Relaxed structures: CdTe/Zn0.3125Cd0.0625Mg0.625Te on Hg0.5Mg0.5Te(001)

Each layer is strained to the substrate's lattice, and an alloy is one quasirandom cell.

Bulk Zn0.3125Cd0.0625Mg0.625Te, strained in its (001) plane (1 Cd, 10 Mg, 16 Te and 5 Zn atoms), relaxed in r2SCAN+rVV10:
32
Lattice="9.1853 0 0 0 9.1853 0 0 0 12.263" pbc="T T T"
Zn 0.001 0.04 0.815
Cd 4.593 0.035 0.799
Mg 0 4.539 0.82
Zn 4.593 4.552 0.839
Te 2.198 0.08 2.318
Te 6.988 0.079 2.318
Te 2.385 4.496 2.332
Te 6.802 4.496 2.331
Zn 2.319 2.272 3.815
Zn 6.866 2.272 3.815
Mg 2.304 6.891 3.801
Mg 6.882 6.891 3.801
Te 0 2.305 5.213
Te 4.593 2.211 5.285
Te 0.001 6.882 5.334
Te 4.593 6.991 5.384
Mg -0.001 0.03 6.846
Mg 0 4.563 6.845
Mg 4.592 4.591 6.842
Zn 4.591 0.035 6.851
Te 2.383 0.005 8.365
Te 6.8 0.005 8.364
Te 2.287 4.603 8.42
Te 6.897 4.603 8.42
Mg 2.299 2.294 9.963
Mg 6.885 2.294 9.963
Mg 2.299 6.904 10.008
Mg 6.886 6.904 10.008
Te 0 2.205 11.534
Te 4.592 2.411 11.53
Te 4.593 6.774 11.607
Te 0 6.972 11.622

A superlattice of the two layers (26 Cd, 13 Mg, 48 Te and 9 Zn atoms), relaxed in r2SCAN:
96
Lattice="9.1853 0 0 0 9.1853 0 0 0 38.1114" pbc="T T T"
Cd 0 0.047 0.789
Cd 4.593 0.041 0.812
Cd 4.593 4.549 0.787
Cd 0 4.553 0.825
Te 2.291 0.021 2.452
Te 6.895 0.021 2.452
Te 2.307 4.575 2.456
Te 6.879 4.575 2.456
Cd 2.297 2.298 4.126
Cd 6.889 2.298 4.126
Cd 2.297 6.892 4.086
Cd 6.888 6.892 4.086
Te 0 6.89 5.743
Te 4.593 6.891 5.744
Te 0 2.3 5.771
Te 4.593 2.298 5.771
Cd 0 4.603 7.412
Cd 4.593 4.602 7.41
Cd 0 9.18 7.408
Cd 4.593 9.18 7.409
Te 2.297 0.001 9.06
Te 6.888 0.001 9.06
Te 2.297 4.595 9.064
Te 6.889 4.595 9.064
Cd 2.298 2.296 10.717
Cd 6.887 2.296 10.717
Cd 2.298 6.892 10.713
Cd 6.887 6.892 10.713
Te 0 2.287 12.371
Te 4.593 2.301 12.378
Te 0 6.9 12.358
Te 4.593 6.887 12.365
Cd 0 4.6 13.997
Cd 4.593 4.601 14.033
Cd 0 9.179 14.036
Cd 4.593 9.18 14.019
Te 2.277 4.611 15.666
Te 6.908 4.611 15.666
Te 2.305 9.165 15.684
Te 6.88 9.165 15.684
Cd 2.284 2.301 17.294
Cd 6.901 2.3 17.294
Cd 2.282 6.881 17.364
Cd 6.904 6.881 17.364
Te 4.593 2.411 18.919
Te 0 2.221 18.961
Te 4.593 6.76 19.008
Te 0 6.966 19.057
Cd 4.593 0.029 20.446
Zn 0.001 0.048 20.492
Zn 4.593 4.54 20.508
Mg 0 4.55 20.502
Te 2.205 0.075 21.989
Te 6.981 0.075 21.989
Te 2.386 4.499 22.007
Te 6.8 4.499 22.007
Zn 2.318 2.27 23.495
Zn 6.867 2.27 23.495
Mg 2.313 6.892 23.484
Mg 6.872 6.893 23.484
Te 0 2.305 24.903
Te 4.592 2.206 24.968
Te 0 6.882 25.014
Te 4.592 6.973 25.075
Zn 4.589 0.026 26.533
Mg 9.184 0.028 26.535
Mg 0 4.566 26.535
Mg 4.593 4.572 26.535
Te 2.381 0.005 28.046
Te 6.801 0.005 28.045
Te 2.288 4.595 28.111
Te 6.897 4.595 28.111
Mg 2.307 2.282 29.655
Mg 6.878 2.281 29.655
Mg 2.307 6.91 29.683
Mg 6.879 6.91 29.682
Te 0 2.203 31.217
Te 4.593 2.4 31.227
Te 4.593 6.781 31.288
Te 0 6.986 31.282
Mg 0 4.559 32.736
Zn 0.002 0.037 32.774
Cd 4.594 0.028 32.777
Zn 4.593 4.557 32.786
Te 2.192 0.073 34.3
Te 6.995 0.073 34.299
Te 2.363 4.512 34.26
Te 6.824 4.512 34.26
Zn 2.295 2.3 35.764
Zn 6.893 2.3 35.764
Mg 2.293 6.874 35.775
Mg 6.893 6.874 35.775
Te 0.001 2.32 37.196
Te 4.594 2.282 37.182
Te 0.001 6.875 37.331
Te 4.593 6.897 37.317
